Relaxed structures from a DFT study of Be on Ga's site at the perfect screw dislocation in GaP (F-43m)

They can include metastable forms and reference structures, such as a clean host or a free molecule. Learned potentials proposed many of the starting structures, and made any amorphous part.

The defect in the perfect supercell (BeGa287P288, charge +1), relaxed in r2SCAN:
576
Lattice="20.0321 -18.8864 0 20.0321 18.8864 0 0 0 15.4207" pbc="T T T"
P 20.031 -16.526 0
Ga 22.256 -15.739 0.001
P 15.581 -13.38 0
P 22.259 -13.377 0
Ga 17.806 -12.593 0.001
Ga 24.484 -12.589 0.001
P 11.129 -10.231 0
P 17.807 -10.229 0
P 24.487 -10.228 0
Ga 13.354 -9.445 0.001
Ga 20.033 -9.443 0.001
P 13.355 -7.081 0
P 20.035 -7.081 0.001
Ga 8.901 -6.297 0.001
Ga 15.581 -6.295 0.001
Ga 22.263 -6.297 0.001
P 8.902 -3.933 0
P 15.581 -3.931 0
P 22.261 -3.934 0
Ga 24.489 -3.152 0
Ga 4.448 -3.148 0
Ga 11.127 -3.147 0.001
Ga 17.807 -3.146 0.001
P 4.45 -0.786 0
P 11.128 -0.783 0
P 17.806 -0.783 0.001
P 24.486 -0.789 0
P 37.836 -0.79 -0.001
Ga 6.675 0.001 0.001
Ga 13.353 0.004 0.001
Ga 20.033 0.001 0.001
Ga 26.714 -0.007 0
P 6.677 2.364 0
P 13.353 2.367 0.001
P 20.031 2.364 0.001
P 26.711 2.357 0
P 33.388 2.355 -0.001
Ga 22.258 3.148 0.001
Ga 28.938 3.139 0
Ga 35.611 3.142 0
Ga 8.901 3.153 0.001
Ga 15.578 3.156 0.002
P 8.904 5.515 0.001
P 15.576 5.519 0
P 22.256 5.51 0.001
P 28.936 5.504 0
Ga 11.127 6.312 0.001
Ga 17.802 6.302 0.002
Ga 24.482 6.294 0.001
Ga 31.161 6.291 0
P 17.801 8.663 0
P 24.482 8.656 0
Ga 20.025 9.446 0.001
Ga 26.707 9.441 0.001
P 20.025 11.807 -0.001
P 26.708 11.804 0
Ga 22.25 12.59 0.001
P 22.255 14.953 -0.001
Ga 17.792 15.732 -0.001
Ga 20.027 18.884 0
Ga 18.918 -15.74 1.928
P 18.92 -13.377 1.928
P 25.597 -13.376 1.928
Ga 14.468 -12.594 1.928
Ga 21.145 -12.591 1.928
P 14.468 -10.23 1.928
P 21.147 -10.229 1.928
P 27.824 -10.227 1.927
Ga 10.015 -9.446 1.928
Ga 16.694 -9.444 1.929
Ga 23.374 -9.443 1.928
P 10.015 -7.082 1.928
P 16.695 -7.08 1.928
P 23.38 -7.081 1.926
P 30.055 -7.077 1.92
Ga 12.241 -6.296 1.929
Ga 18.921 -6.295 1.929
Ga 25.612 -6.3 1.921
Ga 32.293 -6.313 1.876
P 5.563 -3.934 1.927
P 12.241 -3.932 1.928
P 18.92 -3.932 1.928
P 25.603 -3.937 1.926
P 32.273 -3.942 1.919
Ga 27.833 -3.159 1.92
Ga 34.495 -3.159 1.921
Ga 7.787 -3.148 1.928
Ga 14.467 -3.146 1.929
Ga 21.148 -3.148 1.929
P 1.111 -0.787 1.927
P 7.789 -0.785 1.928
P 14.467 -0.782 1.928
P 21.146 -0.785 1.928
P 27.827 -0.794 1.926
P 34.499 -0.791 1.925
Ga 3.335 -0.001 1.928
Ga 10.014 0.003 1.929
Ga 16.692 0.004 1.929
Ga 23.373 -0.002 1.929
Ga 30.056 -0.019 1.92
Ga 36.722 -0.005 1.927
P 30.052 2.35 1.925
P 3.338 2.361 1.928
P 10.015 2.366 1.928
P 16.691 2.367 1.928
P 23.371 2.36 1.928
P 36.726 2.36 1.927
Ga 5.562 3.149 1.929
Ga 25.598 3.144 1.928
Ga 32.275 3.14 1.927
Ga 12.239 3.155 1.929
Ga 18.918 3.151 1.929
P 12.239 5.517 1.927
P 18.916 5.513 1.928
P 25.596 5.507 1.928
P 32.275 5.505 1.927
Ga 7.79 6.3 1.929
Ga 14.461 6.314 1.925
Ga 21.142 6.297 1.929
Ga 27.822 6.291 1.928
P 14.457 8.677 1.915
P 21.142 8.659 1.928
P 27.822 8.654 1.927
Ga 10.02 9.45 1.923
Ga 23.367 9.443 1.929
Ga 16.683 9.451 1.928
P 16.674 11.811 1.914
P 23.367 11.805 1.927
Ga 18.9 12.59 1.923
Ga 25.592 12.589 1.928
P 18.914 14.952 1.925
Ga 21.139 15.737 1.927
Ga 28.945 -6.302 3.849
Ga 31.168 -3.161 3.848
P 13.348 11.811 3.842
P 20.032 -16.525 3.855
Ga 22.257 -15.739 3.856
P 15.581 -13.378 3.855
P 22.258 -13.377 3.856
Ga 17.807 -12.591 3.856
Ga 24.483 -12.59 3.856
P 11.129 -10.232 3.855
P 17.807 -10.228 3.855
P 24.485 -10.229 3.856
Ga 13.355 -9.445 3.856
Ga 20.034 -9.443 3.856
Ga 26.712 -9.443 3.855
P 13.355 -7.081 3.855
P 20.036 -7.08 3.855
P 26.715 -7.082 3.855
Ga 8.9 -6.297 3.856
Ga 15.581 -6.295 3.856
Ga 22.265 -6.297 3.855
P 8.902 -3.934 3.855
P 15.581 -3.931 3.856
P 22.261 -3.934 3.855
P 28.94 -3.938 3.854
P 35.61 -3.935 3.853
Ga 24.49 -3.152 3.855
Ga 4.447 -3.149 3.855
Ga 11.127 -3.147 3.856
Ga 17.807 -3.145 3.857
P 4.45 -0.787 3.855
P 11.128 -0.783 3.855
P 17.806 -0.782 3.856
P 24.487 -0.789 3.855
P 31.164 -0.794 3.854
P 37.837 -0.787 3.855
Ga 6.675 0 3.856
Ga 13.353 0.004 3.856
Ga 20.033 0.001 3.857
Ga 26.714 -0.007 3.854
Ga 33.388 -0.007 3.854
P 6.676 2.362 3.856
P 13.353 2.367 3.856
P 20.031 2.364 3.856
P 26.712 2.357 3.855
P 33.388 2.358 3.855
Ga 22.258 3.148 3.857
Ga 28.938 3.138 3.853
Ga 35.613 3.144 3.855
Ga 8.901 3.151 3.857
Ga 15.577 3.157 3.856
P 8.902 5.512 3.856
P 15.575 5.52 3.853
P 22.256 5.51 3.856
P 28.937 5.503 3.854
Ga 11.127 6.301 3.857
Ga 17.802 6.301 3.857
Ga 24.482 6.294 3.856
Ga 31.161 6.291 3.855
P 11.129 8.662 3.855
P 17.801 8.662 3.854
P 24.482 8.656 3.855
Ga 20.026 9.446 3.856
Ga 26.707 9.44 3.856
Ga 13.354 9.45 3.853
P 20.023 11.807 3.852
P 26.707 11.803 3.855
Ga 15.573 12.586 3.852
Ga 22.249 12.59 3.854
P 22.255 14.952 3.854
Ga 17.801 15.735 3.855
Ga 20.029 18.885 3.855
Ga 18.919 -15.74 5.784
P 18.919 -13.377 5.783
P 25.596 -13.376 5.784
Ga 14.468 -12.593 5.783
Ga 21.145 -12.591 5.784
P 14.468 -10.229 5.783
P 21.146 -10.229 5.784
P 27.823 -10.228 5.784
Ga 16.695 -9.443 5.784
Ga 23.373 -9.443 5.785
P 10.015 -7.083 5.783
P 16.696 -7.08 5.783
P 23.375 -7.082 5.784
P 30.05 -7.081 5.784
Ga 12.241 -6.296 5.784
Ga 18.923 -6.295 5.784
Ga 25.603 -6.299 5.785
Ga 32.278 -6.301 5.786
P 5.562 -3.935 5.783
P 12.241 -3.932 5.783
P 18.921 -3.932 5.783
P 25.601 -3.936 5.783
P 32.275 -3.936 5.783
Ga 27.829 -3.156 5.785
Ga 34.499 -3.154 5.784
Ga 7.787 -3.148 5.783
Ga 14.467 -3.145 5.784
Ga 21.149 -3.148 5.784
P 1.111 -0.787 5.783
P 7.789 -0.786 5.783
P 14.467 -0.782 5.784
P 21.147 -0.786 5.783
P 27.826 -0.791 5.783
P 34.5 -0.789 5.783
Ga 3.336 0 5.784
Ga 10.013 0.002 5.784
Ga 16.692 0.006 5.784
Ga 23.374 -0.003 5.784
Ga 30.053 -0.01 5.784
Ga 36.724 -0.003 5.783
P 3.338 2.361 5.783
P 10.014 2.364 5.784
P 16.69 2.37 5.784
P 23.372 2.36 5.783
P 30.051 2.355 5.782
P 36.726 2.36 5.783
Ga 5.563 3.149 5.784
Ga 25.599 3.143 5.784
Ga 32.275 3.142 5.783
Ga 12.239 3.153 5.785
Ga 18.917 3.152 5.785
P 12.24 5.514 5.785
P 18.915 5.514 5.784
P 25.597 5.506 5.783
P 32.275 5.507 5.783
Ga 7.79 6.298 5.785
Ga 14.464 6.303 5.785
Ga 21.141 6.298 5.784
Ga 27.823 6.289 5.783
P 14.463 8.664 5.785
P 21.141 8.659 5.783
P 27.822 8.653 5.783
Ga 10.018 9.444 5.785
Ga 16.688 9.447 5.785
Ga 23.366 9.443 5.784
Ga 30.047 9.44 5.783
P 16.687 11.808 5.784
P 23.364 11.805 5.783
Ga 18.912 12.59 5.784
Ga 25.591 12.589 5.783
P 18.916 14.953 5.783
Ga 21.141 15.738 5.783
P 20.032 -16.525 7.711
Ga 22.257 -15.739 7.712
P 15.581 -13.378 7.711
P 22.258 -13.377 7.711
Ga 17.807 -12.591 7.712
Ga 24.484 -12.59 7.713
P 11.129 -10.231 7.71
P 17.808 -10.228 7.711
P 24.485 -10.229 7.712
Ga 13.354 -9.444 7.711
Ga 20.034 -9.443 7.712
Ga 26.712 -9.443 7.715
P 13.355 -7.081 7.71
P 20.036 -7.08 7.712
P 26.715 -7.081 7.713
Ga 8.9 -6.297 7.711
Ga 15.581 -6.295 7.711
Ga 22.265 -6.296 7.714
Ga 28.945 -6.301 7.721
P 8.902 -3.934 7.71
P 15.581 -3.931 7.711
P 22.262 -3.934 7.712
P 28.939 -3.937 7.713
P 35.61 -3.935 7.713
Ga 24.49 -3.152 7.714
Ga 31.168 -3.159 7.72
Ga 4.447 -3.149 7.711
Ga 11.127 -3.146 7.711
Ga 17.807 -3.145 7.712
P 4.45 -0.786 7.711
P 11.128 -0.783 7.711
P 17.806 -0.782 7.711
P 24.487 -0.789 7.711
P 31.164 -0.793 7.712
P 37.837 -0.787 7.711
Ga -0.003 -0.001 7.711
Ga 6.675 0.001 7.711
Ga 13.353 0.004 7.712
Ga 20.033 0.002 7.712
Ga 26.714 -0.007 7.713
Ga 33.388 -0.007 7.713
P 6.676 2.363 7.711
P 13.353 2.367 7.712
P 20.031 2.364 7.711
P 26.712 2.357 7.711
P 33.388 2.358 7.711
Ga 22.258 3.148 7.712
Ga 28.938 3.138 7.713
Ga 35.613 3.145 7.711
Ga 8.901 3.151 7.712
Ga 15.577 3.157 7.714
P 8.902 5.513 7.712
P 15.575 5.52 7.716
P 22.256 5.51 7.711
P 28.937 5.503 7.711
Ga 11.127 6.302 7.714
Ga 17.801 6.302 7.713
Ga 24.482 6.294 7.711
Ga 31.161 6.291 7.711
P 11.128 8.662 7.715
P 17.801 8.663 7.714
P 24.482 8.656 7.71
Ga 20.026 9.446 7.713
Ga 26.707 9.44 7.711
Ga 13.354 9.451 7.718
P 13.347 11.811 7.727
P 20.023 11.807 7.715
P 26.707 11.803 7.71
Ga 15.573 12.587 7.717
Ga 22.249 12.59 7.712
P 22.255 14.952 7.711
Ga 17.801 15.736 7.712
Ga 18.918 -15.74 9.639
P 18.92 -13.377 9.638
P 25.597 -13.376 9.639
Ga 14.468 -12.594 9.639
Ga 21.146 -12.59 9.64
P 14.468 -10.23 9.638
P 21.147 -10.228 9.639
P 27.824 -10.226 9.641
Ga 10.015 -9.446 9.638
Ga 16.694 -9.443 9.639
Ga 23.374 -9.443 9.641
Ga 30.051 -9.436 9.648
P 10.015 -7.082 9.638
P 16.695 -7.08 9.638
P 23.38 -7.081 9.641
P 30.054 -7.077 9.647
Ga 12.241 -6.296 9.639
Ga 18.922 -6.295 9.639
Ga 25.612 -6.299 9.649
P 5.563 -3.934 9.638
P 12.241 -3.932 9.638
P 18.92 -3.932 9.638
P 25.603 -3.936 9.64
P 32.273 -3.941 9.646
Ga 27.833 -3.159 9.648
Ga 34.495 -3.157 9.647
Ga 7.787 -3.148 9.639
Ga 14.467 -3.145 9.639
Ga 21.148 -3.148 9.64
P 1.111 -0.787 9.639
P 7.789 -0.785 9.638
P 14.467 -0.782 9.639
P 21.146 -0.785 9.639
P 27.827 -0.793 9.64
P 34.499 -0.79 9.64
Ga 3.336 -0.001 9.639
Ga 10.014 0.003 9.639
Ga 16.692 0.005 9.639
Ga 23.373 -0.002 9.64
Ga 30.056 -0.018 9.648
Ga 36.722 -0.004 9.64
P 3.338 2.362 9.639
P 10.015 2.366 9.64
P 16.691 2.368 9.639
P 23.371 2.361 9.638
P 30.052 2.35 9.64
P 36.726 2.36 9.638
Ga 5.563 3.149 9.639
Ga 25.598 3.144 9.639
Ga 32.275 3.141 9.64
Ga 12.239 3.156 9.641
Ga 18.918 3.152 9.64
P 12.239 5.518 9.642
P 18.916 5.513 9.639
P 25.596 5.507 9.638
P 32.275 5.506 9.638
Ga 7.79 6.3 9.641
Ga 14.461 6.316 9.646
Ga 21.142 6.298 9.639
Ga 27.822 6.291 9.639
P 21.142 8.659 9.639
P 27.822 8.655 9.638
Ga 23.367 9.443 9.639
Ga 16.682 9.452 9.642
P 23.367 11.805 9.638
Ga 18.9 12.59 9.645
Ga 25.592 12.59 9.638
P 18.914 14.953 9.64
Ga 21.139 15.737 9.639
Ga 32.292 -6.311 9.695
P 14.456 8.678 9.655
P 16.674 11.812 9.654
P 20.031 -16.526 11.566
Ga 22.257 -15.739 11.567
P 15.581 -13.379 11.566
P 22.259 -13.376 11.566
Ga 17.806 -12.592 11.567
Ga 24.485 -12.589 11.568
P 11.129 -10.231 11.565
P 17.807 -10.229 11.566
P 24.487 -10.227 11.567
Ga 13.354 -9.445 11.566
Ga 20.033 -9.443 11.567
Ga 26.715 -9.439 11.573
P 13.355 -7.081 11.566
P 20.035 -7.081 11.566
P 26.733 -7.079 11.574
Ga 8.901 -6.297 11.566
Ga 15.581 -6.295 11.566
Ga 22.263 -6.297 11.568
Ga 28.978 -6.313 11.613
P 8.902 -3.933 11.566
P 15.581 -3.931 11.566
P 22.261 -3.934 11.566
P 28.947 -3.943 11.569
P 35.606 -3.939 11.572
Ga 24.489 -3.152 11.569
Ga 31.189 -3.189 11.611
Ga 4.448 -3.148 11.566
Ga 11.127 -3.146 11.566
Ga 17.807 -3.146 11.567
P 4.45 -0.786 11.566
P 11.128 -0.783 11.566
P 17.806 -0.782 11.566
P 24.486 -0.789 11.566
P 31.167 -0.811 11.572
P 37.836 -0.789 11.566
Ga 6.675 0.002 11.567
Ga 13.353 0.005 11.567
Ga 20.033 0.002 11.567
Ga 26.714 -0.007 11.568
Ga 33.384 -0.012 11.571
P 6.677 2.364 11.566
P 13.353 2.368 11.567
P 20.031 2.364 11.566
P 26.711 2.357 11.566
P 33.387 2.355 11.566
Ga 22.258 3.148 11.567
Ga 28.938 3.14 11.567
Ga 35.611 3.142 11.567
Ga 8.901 3.154 11.568
Ga 15.578 3.157 11.568
P 8.904 5.516 11.568
P 15.576 5.519 11.569
P 22.256 5.51 11.566
P 28.936 5.505 11.566
Ga 11.127 6.312 11.57
Ga 17.802 6.303 11.568
Ga 24.482 6.294 11.566
Ga 31.161 6.291 11.566
P 11.131 8.671 11.574
P 17.8 8.663 11.568
P 24.482 8.656 11.566
Ga 20.025 9.446 11.567
Ga 26.707 9.441 11.566
Ga 13.343 9.507 11.582
P 20.025 11.807 11.567
P 26.708 11.804 11.565
Ga 15.517 12.578 11.581
Ga 22.25 12.59 11.566
P 22.255 14.953 11.566
Ga 17.793 15.732 11.568
Ga 20.027 18.884 11.567
P 13.284 11.859 11.686
Ga 18.915 -15.744 13.494
P 18.918 -13.38 13.493
P 25.601 -13.371 13.494
Ga 14.467 -12.594 13.494
Ga 21.144 -12.592 13.494
P 14.468 -10.23 13.493
P 21.146 -10.23 13.494
P 27.839 -10.213 13.495
Ga 10.015 -9.446 13.494
Ga 16.694 -9.444 13.494
Ga 23.373 -9.443 13.495
Ga 30.06 -9.382 13.496
P 10.015 -7.082 13.493
P 16.694 -7.08 13.493
P 23.376 -7.082 13.494
P 30.188 -7.031 13.494
Ga 12.241 -6.296 13.494
Ga 18.921 -6.295 13.495
Ga 25.607 -6.302 13.495
Be 32.271 -6.303 13.498
P 32.276 -4.083 13.493
P 5.563 -3.934 13.493
P 12.241 -3.932 13.493
P 18.92 -3.932 13.494
P 25.602 -3.937 13.494
Ga 27.834 -3.16 13.495
Ga 34.447 -3.186 13.494
Ga 7.787 -3.148 13.494
Ga 14.467 -3.146 13.494
Ga 21.148 -3.148 13.495
P 1.112 -0.786 13.493
P 7.789 -0.785 13.493
P 14.467 -0.782 13.494
P 21.146 -0.785 13.494
P 27.827 -0.793 13.493
P 34.492 -0.809 13.493
Ga 3.336 0.001 13.494
Ga 10.014 0.003 13.494
Ga 16.693 0.005 13.495
Ga 23.373 -0.002 13.495
Ga 30.056 -0.014 13.494
Ga 36.714 -0.014 13.494
P 3.34 2.364 13.493
P 10.015 2.366 13.494
P 16.691 2.368 13.494
P 23.371 2.361 13.494
P 30.05 2.353 13.493
P 36.722 2.353 13.493
Ga 25.598 3.144 13.494
Ga 32.274 3.141 13.494
Ga 5.565 3.153 13.494
Ga 12.239 3.156 13.495
Ga 18.918 3.152 13.495
P 12.24 5.518 13.495
P 18.916 5.514 13.494
P 25.596 5.507 13.493
P 32.275 5.506 13.493
Ga 7.795 6.311 13.495
Ga 14.462 6.314 13.496
Ga 21.142 6.298 13.495
Ga 27.822 6.291 13.494
P 14.458 8.672 13.495
P 21.142 8.659 13.493
P 27.822 8.655 13.493
Ga 23.367 9.443 13.494
Ga 16.681 9.453 13.496
P 16.68 11.812 13.494
P 23.367 11.805 13.493
Ga 18.902 12.589 13.494
Ga 25.592 12.59 13.494
P 18.915 14.952 13.493
Ga 21.138 15.737 13.493
P 13.284 11.858 15.302
Ga 26.715 -9.439 15.418
P 26.732 -7.079 15.415
Ga 28.977 -6.314 15.378
P 28.947 -3.943 15.418
P 35.606 -3.94 15.414
Ga 31.189 -3.189 15.378
P 31.167 -0.811 15.414
Ga 33.384 -0.013 15.416
P 11.132 8.67 15.416
Ga 13.344 9.506 15.412
Ga 15.518 12.577 15.41
